Relaxed structures: Lu2Sc2Si3

In Lu2Sc2Si3 at 6 GPa, every Si atom was replaced by Ge or Sn. Each began in the structure of Lu2Sc2Si3, and the atoms and the lattice relaxed at 6 GPa within its symmetry.

Lu2Sc2Ge3 (P-6m2), at 6 GPa, relaxed in PBEsol (VASP):
{"group": "P-6m2", "cell": {"a": 4.414, "c": 9.586}, "sites": [["Ge", "1f", "2/3", "1/3", 0.5], ["Ge", "2h", "1/3", "2/3", 0.1326], ["Lu", "2i", "2/3", "1/3", 0.2257], ["Sc", "1a", 0, 0, 0], ["Sc", "1d", "1/3", "2/3", 0.5]]}

Lu2Sc2Sn3 (P-6m2), at 6 GPa, relaxed in PBEsol (VASP):
{"group": "P-6m2", "cell": {"a": 4.856, "c": 9.188}, "sites": [["Lu", "2i", "2/3", "1/3", 0.1988], ["Sc", "1a", 0, 0, 0], ["Sc", "1d", "1/3", "2/3", 0.5], ["Sn", "1f", "2/3", "1/3", 0.5], ["Sn", "2h", "1/3", "2/3", 0.1552]]}
